Relaxed structures from a DFT study of these cases:
- a Si dangling bond (backed by three O) with added F near the interface of SiO2 on Si(110)
- a Si dangling bond (backed by three O) near the interface of SiO2 on Si(110)

They can include metastable forms and reference structures, such as a clean host or a free molecule. Learned potentials proposed many of the starting structures, and made any amorphous part.

A periodic cell (FH5O73Si152), relaxed in r2SCAN:
231
Lattice="10.8886 0 0 0 11.5491 0 -0.1241 0.8352 31.0585" pbc="T T T"
Si 1.534 4.09 0.532
Si 1.517 0.314 0.613
Si 7.939 2.158 0.628
Si 7.97 6.085 0.636
Si 2.875 6.039 0.683
Si 1.448 7.894 0.663
Si 2.736 9.864 0.7
Si 6.638 0.21 0.834
Si 2.921 2.196 0.768
Si 6.685 4.133 0.843
Si 8.078 9.927 0.802
Si 6.695 8.036 0.853
Si 9.514 2.196 2.433
Si 0.039 4.111 2.429
Si 9.53 6.037 2.445
Si 0.024 0.294 2.488
Si 0.007 7.954 2.544
Si 9.554 9.904 2.614
Si 4.079 6.039 2.699
Si 4.002 9.881 2.69
Si 5.355 0.247 2.762
Si 4.065 2.206 2.789
Si 5.412 4.119 2.778
Si 5.392 7.992 2.772
Si 8.194 2.191 4.447
Si 1.303 0.278 4.502
Si 1.296 4.123 4.47
Si 8.199 6.039 4.453
Si 1.308 7.96 4.527
Si 6.828 0.266 4.573
Si 2.646 2.202 4.614
Si 6.846 4.118 4.594
Si 2.663 6.04 4.557
Si 6.839 7.966 4.594
Si 2.645 9.893 4.576
Si 8.192 9.895 4.55
Si 9.508 2.191 6.415
Si 10.858 4.121 6.421
Si 9.505 6.046 6.424
Si -0.025 0.27 6.45
Si 5.433 0.271 6.475
Si 4.066 2.198 6.489
Si 5.442 4.118 6.485
Si 4.067 6.038 6.457
Si -0.025 7.964 6.467
Si 5.434 7.965 6.486
Si 4.064 9.893 6.466
Si 9.515 9.893 6.485
Si 8.143 2.193 8.349
Si 1.345 4.118 8.35
Si 1.352 0.268 8.373
Si 6.781 0.268 8.4
Si 2.709 2.196 8.404
Si 6.785 4.118 8.407
Si 2.713 6.04 8.383
Si 8.14 6.046 8.355
Si 1.354 7.965 8.384
Si 6.778 7.968 8.417
Si 2.715 9.891 8.4
Si 8.14 9.891 8.396
Si 4.062 2.193 10.328
Si 9.511 2.19 10.27
Si -0.021 4.121 10.274
Si 5.424 4.118 10.328
Si 4.066 6.043 10.312
Si 9.509 6.047 10.274
Si -0.009 7.966 10.312
Si 5.426 7.969 10.347
Si 4.064 9.89 10.338
Si 9.516 9.888 10.307
Si -0.015 11.814 10.297
Si 5.422 11.816 10.322
Si 2.685 2.191 12.234
Si 8.148 2.187 12.195
Si 1.336 4.125 12.204
Si 6.794 4.119 12.239
Si 2.704 6.046 12.228
Si 8.152 6.047 12.203
Si 8.165 9.889 12.233
Si 1.335 11.808 12.235
Si 6.795 11.804 12.231
Si 1.341 7.969 12.255
Si 6.792 7.976 12.273
Si 2.704 9.892 12.269
Si 4.075 2.175 14.128
Si 9.525 2.184 14.098
Si -0.021 4.115 14.126
Si 4.089 6.06 14.133
Si 9.506 6.052 14.123
Si 5.425 11.813 14.147
Si 5.418 4.105 14.154
Si -0.015 7.968 14.192
Si 5.423 7.986 14.208
Si 4.043 9.896 14.221
Si 9.504 9.883 14.17
Si -0.017 11.807 14.166
Si 8.213 2.191 16.029
Si 1.463 4.097 15.958
Si 8.078 6.043 15.989
Si 2.721 6.056 16.029
Si 2.776 2.156 16.071
Si 6.788 4.086 16.063
Si 8.085 9.897 16.055
Si 1.329 11.839 16.109
Si 6.787 11.845 16.06
Si 1.307 7.959 16.158
Si 6.711 7.98 16.192
Si 2.676 9.89 16.177
Si 9.505 5.93 17.81
Si 9.636 2.319 17.93
Si 0.176 4.182 17.858
Si 4.123 2.172 18.018
Si 5.457 4.102 18.021
Si 4.032 5.977 17.97
Si 10.688 7.952 18.009
Si 9.424 9.951 17.957
Si -0.044 11.812 18.045
Si 5.461 11.787 18.005
Si 5.289 7.929 18.158
Si 3.995 9.964 18.165
O 8.587 2.753 19.132
O 8.591 5.509 19.127
H 3.215 2.178 19.206
O 1.001 4.325 19.296
O 3.088 5.944 19.318
O 8.539 10.075 19.35
O 6.436 11.698 19.332
O 6.371 4.128 19.404
O 0.863 11.599 19.406
O 6.096 7.655 19.59
O 3.131 10.272 19.55
Si 7.958 4.134 19.713
Si 1.902 5.321 20.212
Si 0.28 7.911 20.297
Si 7.441 10.836 20.255
Si 1.769 10.649 20.362
O 1.028 6.55 20.795
O 1.058 9.256 20.765
H 9.839 7.935 20.935
Si 6.114 8.172 21.117
O 6.669 9.692 21.101
O 8.308 4.119 21.265
O 8.106 11.88 21.293
O 2.508 4.499 21.45
O 1.964 11.45 21.741
O 4.631 8.212 21.784
O 6.984 7.19 22.09
O 4.966 3.973 22.349
O 3.114 2.089 22.366
Si 3.372 3.679 22.514
Si 8.748 4.592 22.725
Si 7.718 0.828 22.786
O 6.627 2.01 22.778
O 9.202 6.155 22.799
Si 2.1 0.971 22.943
O 9.988 3.713 23.24
Si 8.108 7.257 23.275
O 0.727 1.683 23.425
Si 6.1 3.409 23.378
Si 4.449 8.327 23.391
O 8.425 8.852 23.44
O 7.031 11.152 23.549
O 9.051 1.267 23.557
O 7.386 4.372 23.595
O 3.205 9.266 23.767
Si 10.228 2.283 23.965
O 2.946 4.048 24.043
O 4.128 6.851 23.997
O 5.823 8.918 24.034
Si 7.234 9.704 24.178
O 2.701 11.768 24.251
H 0.376 9.206 24.616
O 0.793 10.07 24.625
O 5.356 3.277 24.819
O 7.832 6.837 24.837
Si 2.393 10.259 24.758
Si 3.905 3.788 25.333
Si 3.61 6.682 25.527
O 10.143 2.528 25.572
O 2.007 6.955 25.619
O 7.603 9.917 25.742
O 10.295 7.159 25.909
O 9.093 4.879 26.126
O 3.998 5.219 26.096
Si 8.819 6.471 26.073
F 6.623 0.738 26.222
O 3.27 2.667 26.289
O 2.878 10.017 26.292
O 4.369 7.825 26.369
Si 9.483 3.432 26.742
Si 0.815 7.029 26.707
Si 6.775 10.829 26.789
O 5.323 10.229 26.999
Si 4.065 9.248 27.074
O 8.152 2.801 27.417
O 8.142 7.04 27.424
O 1.392 1.295 27.572
Si 2.669 2.268 27.721
O 0.897 5.749 27.662
O 1.025 8.298 27.672
O 10.504 3.573 27.995
O 7.503 10.894 28.215
O 9.885 12.03 28.349
O 2.203 3.619 28.493
O 9.698 9.426 28.492
O 3.76 1.472 28.618
Si 0.821 4.453 28.6
O 3.839 8.868 28.634
O 7.394 4.952 28.716
Si 0.563 12.117 28.748
Si 7.467 3.352 28.774
Si 7.424 6.55 28.781
Si 0.373 9.173 28.846
O 5.942 2.844 28.861
O 5.913 7.136 28.857
O 1.129 10.606 28.919
Si 8.953 10.811 28.88
Si 4.761 7.978 29.633
Si 4.819 2.049 29.691
O 8.317 2.908 30.096
O 0.58 4.862 30.148
O 8.301 6.993 30.084
O 0.694 1.328 30.175
O 0.488 8.496 30.307
O 3.777 6.973 30.44
O 5.542 0.881 30.546
O 8.855 10.884 30.485
O 5.518 8.989 30.64
H 3.555 10.705 30.618
O 4.017 3.022 30.705
H 5.6 5.023 30.772

A periodic cell (FH5O73Si152), relaxed in HSE06:
231
Lattice="10.8886 0 0 0 11.5491 0 -0.1241 0.8352 31.0585" pbc="T T T"
Si 1.517 0.316 0.649
Si 1.528 4.09 0.55
Si 7.934 2.168 0.661
Si 2.868 6.043 0.7
Si 7.96 6.092 0.656
Si 1.444 7.899 0.688
Si 2.733 9.867 0.738
Si 2.917 2.201 0.797
Si 8.059 9.935 0.82
Si 6.627 0.223 0.859
Si 6.679 4.141 0.873
Si 6.682 8.04 0.874
Si 0.031 4.118 2.445
Si 0.015 0.299 2.512
Si 9.508 2.202 2.459
Si 9.522 6.043 2.462
Si -0.003 7.959 2.561
Si 9.545 9.909 2.625
Si 4.072 6.043 2.717
Si 3.998 9.886 2.721
Si 5.347 0.253 2.787
Si 4.063 2.213 2.812
Si 5.407 4.126 2.804
Si 5.382 7.996 2.792
Si 1.297 0.283 4.519
Si 8.188 2.197 4.466
Si 1.288 4.129 4.482
Si 8.193 6.044 4.466
Si 1.299 7.966 4.54
Si 6.824 0.271 4.59
Si 2.636 2.209 4.629
Si 6.842 4.124 4.614
Si 2.654 6.045 4.569
Si 6.834 7.971 4.608
Si 2.636 9.898 4.598
Si 8.185 9.9 4.561
Si 9.503 2.197 6.427
Si 10.851 4.127 6.43
Si 9.5 6.051 6.433
Si 5.426 0.277 6.485
Si 10.856 0.275 6.461
Si 4.06 2.204 6.498
Si 5.434 4.124 6.496
Si 4.061 6.044 6.465
Si 5.427 7.97 6.496
Si 10.857 7.969 6.477
Si 4.059 9.898 6.479
Si 9.51 9.897 6.493
Si 1.347 0.272 8.378
Si 6.776 0.274 8.405
Si 2.703 2.201 8.408
Si 8.136 2.198 8.354
Si 1.34 4.124 8.353
Si 6.779 4.123 8.413
Si 2.707 6.046 8.387
Si 8.132 6.051 8.358
Si 1.349 7.97 8.389
Si 6.772 7.973 8.422
Si 2.708 9.896 8.408
Si 8.133 9.896 8.4
Si 4.057 2.198 10.326
Si 9.506 2.195 10.27
Si -0.028 4.126 10.273
Si 5.417 4.123 10.328
Si 4.061 6.049 10.312
Si 9.504 6.053 10.272
Si -0.016 7.972 10.311
Si 5.42 7.974 10.349
Si 4.059 9.895 10.34
Si 9.511 9.893 10.305
Si -0.022 11.819 10.297
Si 5.416 11.821 10.323
Si 2.677 2.196 12.227
Si 8.141 2.193 12.19
Si 1.331 4.13 12.198
Si 6.789 4.124 12.232
Si 2.697 6.051 12.223
Si 8.146 6.053 12.196
Si 1.337 7.975 12.249
Si 8.159 9.893 12.228
Si 1.331 11.812 12.228
Si 6.791 11.808 12.227
Si 6.788 7.981 12.271
Si 2.699 9.897 12.265
Si 4.071 2.179 14.113
Si 9.523 2.188 14.086
Si -0.027 4.121 14.117
Si 5.409 4.11 14.14
Si 4.084 6.067 14.124
Si 9.502 6.058 14.11
Si 5.419 11.818 14.137
Si -0.019 7.973 14.181
Si 5.418 7.992 14.202
Si 4.039 9.9 14.213
Si 9.5 9.887 14.162
Si -0.023 11.812 14.154
Si 1.464 4.102 15.94
Si 8.21 2.195 16.012
Si 6.789 4.09 16.036
Si 2.716 6.063 16.018
Si 8.07 6.051 15.969
Si 8.076 9.902 16.041
Si 6.784 11.85 16.044
Si 2.774 2.16 16.052
Si 1.299 7.963 16.145
Si 1.327 11.845 16.089
Si 6.703 7.985 16.186
Si 2.668 9.894 16.161
Si 0.175 4.191 17.837
Si 9.5 5.933 17.784
Si 9.638 2.328 17.906
Si 9.418 9.964 17.94
Si 4.127 2.176 17.991
Si 5.463 4.101 17.989
Si 4.033 5.972 17.953
Si 10.673 7.959 17.987
Si -0.046 11.821 18.02
Si 5.456 11.788 17.986
Si 3.983 9.973 18.149
Si 5.275 7.933 18.152
O 8.6 2.758 19.114
O 8.589 5.506 19.096
H 3.224 2.19 19.179
O 0.994 4.335 19.274
O 3.103 5.911 19.305
O 8.541 10.1 19.334
O 6.422 11.69 19.314
O 6.378 4.121 19.367
O 0.858 11.613 19.38
O 3.123 10.295 19.53
O 6.071 7.664 19.588
Si 7.961 4.134 19.686
Si 1.901 5.319 20.192
Si 7.434 10.843 20.24
Si 0.281 7.916 20.27
Si 1.757 10.664 20.338
O 1.054 9.265 20.722
O 1.044 6.564 20.758
H 9.851 7.931 20.927
Si 6.11 8.178 21.114
O 6.676 9.69 21.082
O 8.301 4.127 21.238
O 8.082 11.89 21.283
O 2.48 4.501 21.445
O 1.926 11.452 21.727
O 4.635 8.225 21.792
O 6.98 7.2 22.087
O 3.058 2.089 22.35
O 4.93 3.949 22.334
Si 3.336 3.671 22.505
Si 8.717 4.589 22.705
Si 7.693 0.821 22.779
O 6.604 2.002 22.778
O 9.18 6.147 22.792
Si 2.055 0.968 22.933
O 9.941 3.699 23.237
Si 8.098 7.254 23.277
O 0.685 1.674 23.424
Si 6.068 3.403 23.362
Si 4.45 8.334 23.396
O 8.421 8.845 23.442
O 7.009 11.137 23.527
O 9.018 1.254 23.563
O 7.345 4.378 23.556
O 3.221 9.289 23.769
Si 10.189 2.276 23.967
O 2.924 4.038 24.036
O 4.1 6.867 23.999
O 5.83 8.901 24.044
Si 7.232 9.701 24.173
O 2.67 11.774 24.237
H 0.407 9.175 24.622
O 0.805 10.044 24.645
O 5.333 3.279 24.805
O 7.837 6.835 24.841
Si 2.4 10.266 24.761
Si 3.886 3.788 25.323
Si 3.589 6.686 25.528
O 10.107 2.53 25.573
O 1.989 6.955 25.638
O 7.61 9.937 25.728
O 10.284 7.15 25.942
O 9.068 4.878 26.14
O 3.981 5.22 26.078
Si 8.806 6.469 26.089
F 6.596 0.735 26.227
O 3.257 2.675 26.291
O 2.906 10.036 26.289
O 4.35 7.819 26.377
Si 0.805 7.037 26.733
Si 9.473 3.437 26.753
Si 6.782 10.83 26.786
O 5.348 10.2 27.011
Si 4.074 9.245 27.079
O 8.121 7.036 27.436
O 8.157 2.809 27.458
O 1.403 1.3 27.609
Si 2.674 2.282 27.731
O 0.9 5.775 27.705
O 1.015 8.315 27.684
O 10.515 3.591 27.984
O 7.525 10.907 28.199
O 9.9 12.034 28.385
O 2.205 3.635 28.492
O 9.703 9.437 28.526
O 3.776 1.502 28.623
Si 0.823 4.462 28.613
O 3.848 8.871 28.639
O 7.397 4.961 28.748
Si 7.474 3.365 28.812
Si 7.415 6.555 28.801
Si 0.575 12.12 28.781
O 5.952 2.861 28.907
O 5.903 7.133 28.879
Si 0.377 9.182 28.869
O 1.137 10.609 28.945
Si 8.955 10.821 28.898
Si 4.755 7.98 29.649
Si 4.817 2.068 29.717
O 8.32 2.929 30.135
O 8.285 7.002 30.106
O 0.705 1.321 30.209
O 0.584 4.846 30.165
O 0.498 8.506 30.327
O 3.763 6.987 30.455
O 8.817 10.892 30.496
O 5.529 0.901 30.576
O 4.001 3.03 30.726
O 5.511 8.984 30.659
H 3.552 10.706 30.657
H 5.592 5.026 30.805

A periodic cell (FH6O73Si152, charge -1), relaxed in r2SCAN:
232
Lattice="10.8886 0 0 0 11.5491 0 -0.1241 0.8352 31.0585" pbc="T T T"
Si 1.465 0.286 0.356
Si 1.511 4.074 0.515
Si 7.912 2.143 0.625
Si 7.934 6.062 0.641
Si 1.426 7.867 0.638
Si 2.689 9.849 0.625
Si 2.869 2.156 0.712
Si 2.851 6.022 0.675
Si 6.614 0.19 0.834
Si 6.65 4.112 0.839
Si 6.636 7.993 0.892
Si 8.01 9.873 0.876
Si 0.021 0.27 2.365
Si 9.497 2.166 2.414
Si 0.012 4.091 2.416
Si 9.505 6.019 2.437
Si 10.861 7.942 2.521
Si 3.938 9.866 2.644
Si 9.531 9.9 2.634
Si 5.308 0.223 2.749
Si 4.039 6.002 2.698
Si 4.001 2.17 2.754
Si 5.363 4.079 2.763
Si 5.317 7.966 2.784
Si 1.256 0.259 4.432
Si 8.167 2.167 4.426
Si 8.158 6.019 4.433
Si 1.258 4.099 4.46
Si 2.619 6.016 4.548
Si 1.273 7.944 4.504
Si 2.606 9.882 4.547
Si 6.789 0.248 4.558
Si 2.604 2.176 4.595
Si 6.811 4.089 4.571
Si 6.801 7.952 4.579
Si 8.159 9.882 4.555
Si 10.835 0.253 6.406
Si 9.473 2.17 6.398
Si 10.819 4.102 6.408
Si 4.035 6.021 6.441
Si 9.468 6.029 6.405
Si 10.83 7.947 6.447
Si 4.027 9.879 6.44
Si 5.4 0.256 6.461
Si 4.03 2.18 6.469
Si 5.409 4.099 6.466
Si 5.401 7.951 6.473
Si 9.482 9.878 6.483
Si 1.32 0.254 8.34
Si 8.113 2.178 8.335
Si 1.312 4.105 8.336
Si 8.108 6.033 8.34
Si 6.749 0.254 8.387
Si 2.678 2.182 8.387
Si 6.753 4.103 8.39
Si 2.684 6.026 8.369
Si 1.322 7.951 8.366
Si 6.745 7.956 8.404
Si 2.684 9.878 8.38
Si 8.111 9.879 8.392
Si 4.032 2.183 10.312
Si 9.483 2.179 10.256
Si 5.398 4.107 10.315
Si 10.84 4.111 10.264
Si 4.038 6.033 10.3
Si 9.48 6.038 10.259
Si -0.035 7.956 10.299
Si 5.399 7.96 10.336
Si 4.034 9.881 10.321
Si 9.489 9.878 10.299
Si -0.04 11.804 10.274
Si 5.394 11.806 10.311
Si 2.662 2.185 12.223
Si 8.125 2.181 12.184
Si 1.311 4.119 12.195
Si 6.769 4.112 12.227
Si 2.681 6.04 12.219
Si 8.129 6.042 12.191
Si 1.317 7.963 12.243
Si 8.142 9.883 12.226
Si 1.311 11.802 12.216
Si 6.769 11.798 12.22
Si 6.766 7.971 12.264
Si 2.681 9.886 12.257
Si 4.053 2.174 14.119
Si 9.505 2.183 14.087
Si -0.04 4.114 14.122
Si 5.398 4.103 14.148
Si 4.067 6.058 14.127
Si 9.485 6.051 14.11
Si 5.404 11.812 14.138
Si -0.033 7.966 14.184
Si 5.403 7.984 14.202
Si 4.021 9.894 14.212
Si 9.483 9.881 14.163
Si -0.036 11.806 14.152
Si 8.199 2.195 16.021
Si 1.444 4.1 15.958
Si 8.064 6.046 15.979
Si 2.705 6.059 16.027
Si 8.068 9.899 16.049
Si 6.772 11.848 16.049
Si 2.759 2.158 16.064
Si 6.771 4.089 16.058
Si 1.31 11.842 16.097
Si 1.288 7.962 16.154
Si 6.692 7.982 16.187
Si 2.66 9.893 16.172
Si 9.494 5.939 17.801
Si 9.621 2.328 17.926
Si 0.167 4.19 17.867
Si 4.11 2.176 18.011
Si 5.444 4.108 18.02
Si 4.018 5.983 17.97
Si 10.675 7.96 18.01
Si 9.408 9.957 17.952
Si -0.061 11.819 18.036
Si 5.454 11.795 17.998
Si 5.277 7.936 18.161
Si 3.984 9.975 18.161
O 8.567 2.763 19.121
O 8.563 5.52 19.105
H 3.204 2.179 19.198
O 0.992 4.333 19.304
O 3.074 5.949 19.316
O 8.525 10.081 19.343
O 6.436 11.714 19.318
O 6.356 4.133 19.404
O 0.853 11.612 19.389
O 3.125 10.301 19.542
O 6.088 7.666 19.587
Si 7.946 4.146 19.71
Si 1.893 5.333 20.223
Si 0.27 7.931 20.303
Si 7.429 10.846 20.252
Si 1.762 10.674 20.358
O 1.058 9.275 20.745
O 1.014 6.565 20.788
H 9.829 7.962 20.936
Si 6.102 8.184 21.12
O 6.644 9.71 21.088
O 8.325 4.142 21.251
O 8.098 11.88 21.293
O 2.505 4.53 21.468
O 1.951 11.487 21.726
O 4.616 8.227 21.769
O 6.981 7.206 22.08
O 3.11 2.119 22.346
O 4.97 3.994 22.341
Si 3.376 3.702 22.528
O 6.637 2.03 22.749
Si 8.759 4.623 22.716
Si 7.723 0.843 22.786
O 9.199 6.187 22.783
Si 2.109 0.995 22.943
O 10.002 3.742 23.224
Si 8.106 7.291 23.273
O 0.737 1.71 23.428
Si 6.111 3.427 23.362
Si 4.429 8.365 23.38
O 8.395 8.887 23.421
O 9.065 1.298 23.526
O 7.394 4.391 23.573
O 7.04 11.193 23.59
O 3.189 9.308 23.732
Si 10.236 2.313 23.96
O 4.12 6.886 23.979
O 5.807 8.961 24.007
O 2.974 4.056 24.063
Si 7.225 9.726 24.204
O 2.737 11.793 24.227
O 0.816 9.966 24.616
O 5.386 3.277 24.806
O 7.823 6.861 24.826
Si 2.387 10.284 24.754
Si 3.953 3.82 25.352
H 0.318 10.299 25.386
Si 3.624 6.714 25.52
O 10.121 2.554 25.559
O 2.02 6.918 25.623
O 7.598 9.898 25.764
O 10.281 7.136 25.908
O 9.033 4.88 26.102
O 4.084 5.265 26.073
Si 8.803 6.482 26.07
O 3.351 2.734 26.35
O 4.378 7.874 26.342
O 2.889 10.057 26.28
H 6.805 12.239 26.387
Si 9.462 3.453 26.734
Si 0.81 7.048 26.687
Si 6.814 10.848 26.84
F 0.144 11.098 26.896
O 5.316 10.3 26.955
Si 4.08 9.297 27.056
O 8.136 2.799 27.406
O 8.116 7.037 27.422
O 1.396 1.411 27.476
O 1.033 8.321 27.635
Si 2.661 2.323 27.748
O 0.876 5.786 27.678
O 10.479 3.616 27.978
O 7.456 10.721 28.313
Si 0.48 11.955 28.386
O 2.207 3.689 28.51
O 3.734 1.491 28.639
Si 0.799 4.48 28.599
O 3.862 8.893 28.614
O 9.7 9.385 28.564
O 9.727 12.073 28.597
O 7.377 4.944 28.711
Si 7.462 3.345 28.773
Si 7.399 6.544 28.775
Si 0.39 9.158 28.846
O 5.943 2.821 28.864
O 5.883 7.115 28.852
O 1.144 10.571 29.035
Si 8.916 10.742 28.98
Si 4.742 7.976 29.62
Si 4.808 2.045 29.697
O 0.779 1.304 29.912
O 8.306 2.92 30.103
O 8.258 6.982 30.094
O 0.531 4.871 30.151
O 0.52 8.391 30.276
O 3.74 6.982 30.424
O 5.519 0.867 30.549
H 3.573 10.615 30.606
O 8.802 10.701 30.59
O 4.032 3.034 30.722
O 5.503 8.96 30.65
H 5.575 5.022 30.762

A periodic cell (FH6O73Si152, charge -1), relaxed in r2SCAN:
232
Lattice="10.8886 0 0 0 11.5491 0 -0.1241 0.8352 31.0585" pbc="T T T"
Si 7.939 2.17 0.624
Si 1.535 4.104 0.559
Si 7.968 6.106 0.631
Si 1.44 7.923 0.643
Si 1.576 0.353 0.677
Si 2.866 6.063 0.656
Si 2.751 9.88 0.708
Si 8.113 9.922 0.665
Si 6.661 0.202 0.805
Si 2.959 2.24 0.812
Si 6.692 8.06 0.83
Si 6.697 4.15 0.855
Si 9.518 2.207 2.431
Si 0.036 4.129 2.444
Si 9.533 6.061 2.443
Si 0.024 0.301 2.497
Si 0.008 7.98 2.534
Si 9.533 9.917 2.555
Si 4.086 6.064 2.678
Si 4.025 9.893 2.692
Si 5.393 0.253 2.755
Si 4.115 2.225 2.813
Si 5.431 4.151 2.791
Si 5.415 8.006 2.771
Si 8.201 2.205 4.447
Si 1.308 0.288 4.505
Si 1.307 4.136 4.472
Si 2.67 6.057 4.541
Si 8.214 6.059 4.458
Si 1.311 7.977 4.516
Si 8.207 9.907 4.525
Si 6.841 0.274 4.577
Si 2.657 2.212 4.612
Si 6.862 4.14 4.604
Si 6.849 7.982 4.598
Si 2.656 9.907 4.572
Si 9.515 2.203 6.415
Si -0.02 4.132 6.424
Si 4.07 6.051 6.449
Si 9.518 6.059 6.428
Si -0.017 0.281 6.453
Si 5.44 0.281 6.475
Si 4.071 2.208 6.492
Si 5.446 4.131 6.486
Si -0.013 7.978 6.464
Si 5.44 7.977 6.486
Si 4.069 9.904 6.467
Si 9.521 9.903 6.471
Si 8.147 2.202 8.348
Si 1.355 0.276 8.377
Si 6.784 0.276 8.401
Si 2.714 2.203 8.407
Si 1.349 4.127 8.355
Si 6.787 4.127 8.409
Si 2.717 6.05 8.378
Si 8.146 6.055 8.356
Si 1.357 7.974 8.386
Si 6.781 7.976 8.417
Si 2.719 9.9 8.403
Si 8.146 9.9 8.388
Si 4.064 2.198 10.332
Si 9.51 2.196 10.272
Si -0.02 4.127 10.278
Si 5.426 4.124 10.33
Si 4.066 6.05 10.31
Si 9.508 6.053 10.28
Si -0.008 7.973 10.314
Si 5.429 7.974 10.348
Si 4.065 9.896 10.341
Si 9.514 9.894 10.306
Si -0.015 11.819 10.3
Si 5.426 11.821 10.326
Si 2.685 2.193 12.239
Si 8.146 2.191 12.198
Si 1.334 4.128 12.21
Si 6.79 4.122 12.244
Si 2.702 6.05 12.226
Si 8.151 6.05 12.21
Si 8.163 9.892 12.237
Si 1.333 11.811 12.237
Si 6.791 11.807 12.239
Si 1.338 7.973 12.26
Si 6.789 7.979 12.278
Si 2.704 9.895 12.272
Si 4.067 2.174 14.137
Si 9.521 2.185 14.101
Si -0.025 4.115 14.133
Si 4.081 6.062 14.134
Si 9.502 6.053 14.132
Si 5.411 4.106 14.158
Si -0.019 7.97 14.199
Si 5.418 7.987 14.212
Si 4.037 9.896 14.229
Si 9.498 9.884 14.179
Si -0.021 11.807 14.167
Si 5.421 11.814 14.157
Si 8.209 2.191 16.031
Si 1.453 4.093 15.969
Si 8.074 6.042 16
Si 2.708 6.055 16.027
Si 2.765 2.15 16.08
Si 6.781 4.086 16.066
Si 8.078 9.895 16.066
Si 1.314 11.833 16.114
Si 6.783 11.845 16.072
Si 1.293 7.959 16.172
Si 6.704 7.978 16.195
Si 2.669 9.888 16.185
Si 9.496 5.924 17.827
Si 9.625 2.316 17.938
Si 0.17 4.178 17.875
Si 4.117 2.167 18.025
Si 5.446 4.1 18.021
Si 4.019 5.975 17.962
Si 10.673 7.948 18.029
Si 9.394 9.94 17.988
Si -0.068 11.801 18.048
Si 5.462 11.785 18.022
Si 5.282 7.921 18.16
Si 3.993 9.963 18.172
O 8.567 2.745 19.131
O 8.583 5.496 19.141
H 3.211 2.177 19.213
O 0.996 4.319 19.311
O 3.068 5.949 19.3
O 6.357 4.126 19.403
O 8.502 10.054 19.376
O 0.856 11.592 19.393
O 6.429 11.697 19.351
O 3.129 10.283 19.55
O 6.087 7.622 19.582
Si 7.942 4.122 19.727
Si 1.903 5.321 20.221
Si 0.277 7.91 20.318
Si 7.396 10.803 20.293
Si 1.763 10.655 20.361
O 1.027 6.547 20.803
O 1.062 9.257 20.756
H 9.841 7.937 20.962
Si 6.048 8.127 21.122
O 6.578 9.661 21.092
O 8.282 4.09 21.276
O 2.536 4.509 21.447
O 8.06 11.813 21.357
O 4.53 8.127 21.713
O 1.942 11.475 21.723
O 6.921 7.143 22.086
O 3.108 2.096 22.352
O 4.98 3.953 22.363
Si 3.381 3.679 22.524
Si 8.736 4.576 22.734
O 6.609 1.966 22.822
O 9.159 6.147 22.771
Si 7.706 0.783 22.857
Si 2.099 0.978 22.942
O 9.993 3.714 23.233
Si 8.055 7.237 23.27
Si 4.324 8.303 23.321
O 0.735 1.696 23.434
Si 6.096 3.376 23.407
O 8.319 8.832 23.425
O 9.059 1.275 23.555
O 7.388 4.331 23.617
O 3.075 9.241 23.682
O 7.047 11.139 23.68
O 5.701 8.931 23.877
Si 10.232 2.287 23.978
O 2.948 4.049 24.045
O 4.039 6.843 23.98
Si 7.118 9.637 24.227
O 2.723 11.75 24.214
O 0.745 10.161 24.612
Si 2.353 10.253 24.737
O 5.341 3.261 24.842
O 7.824 6.804 24.833
H 0.215 9.463 25.003
Si 3.896 3.803 25.35
Si 3.612 6.712 25.546
O 10.149 2.553 25.577
O 2.011 6.954 25.695
O 7.335 9.622 25.798
O 10.295 7.202 25.927
O 9.115 4.902 26.123
O 4.019 5.24 26.092
Si 8.825 6.494 26.077
O 2.858 9.971 26.244
O 3.235 2.694 26.3
O 4.417 7.862 26.327
H 6.685 12.171 26.29
Si 9.485 3.453 26.748
Si 0.804 7.089 26.759
F 8.765 11.197 26.837
Si 6.879 10.832 26.853
Si 4.118 9.306 27.035
O 5.281 10.363 26.971
O 8.14 2.831 27.408
O 8.146 7.047 27.429
O 1.349 1.356 27.624
Si 2.633 2.315 27.741
O 1.032 8.381 27.683
O 0.83 5.838 27.758
O 10.492 3.614 28.008
O 9.713 9.498 28.421
O 2.195 3.698 28.479
O 7.254 10.741 28.472
O 3.731 1.531 28.636
Si 0.797 4.497 28.629
O 3.849 8.876 28.59
O 9.856 12.219 28.618
O 7.37 4.973 28.714
Si 8.873 10.89 28.672
Si 7.465 3.376 28.774
Si 7.425 6.571 28.781
Si 0.347 9.261 28.846
Si 0.54 12.204 28.845
O 5.947 2.851 28.877
O 5.918 7.157 28.876
O 1.111 10.688 28.979
Si 4.739 7.995 29.61
Si 4.803 2.084 29.702
O 8.324 2.959 30.099
O 8.312 6.988 30.089
O 0.828 1.447 30.234
O 0.561 4.845 30.195
O 0.473 8.544 30.3
O 3.737 6.973 30.392
O 8.89 10.819 30.391
O 5.487 0.916 30.581
H 3.561 10.731 30.62
O 4.016 3.082 30.713
O 5.441 8.972 30.687
H 5.597 5.05 30.797
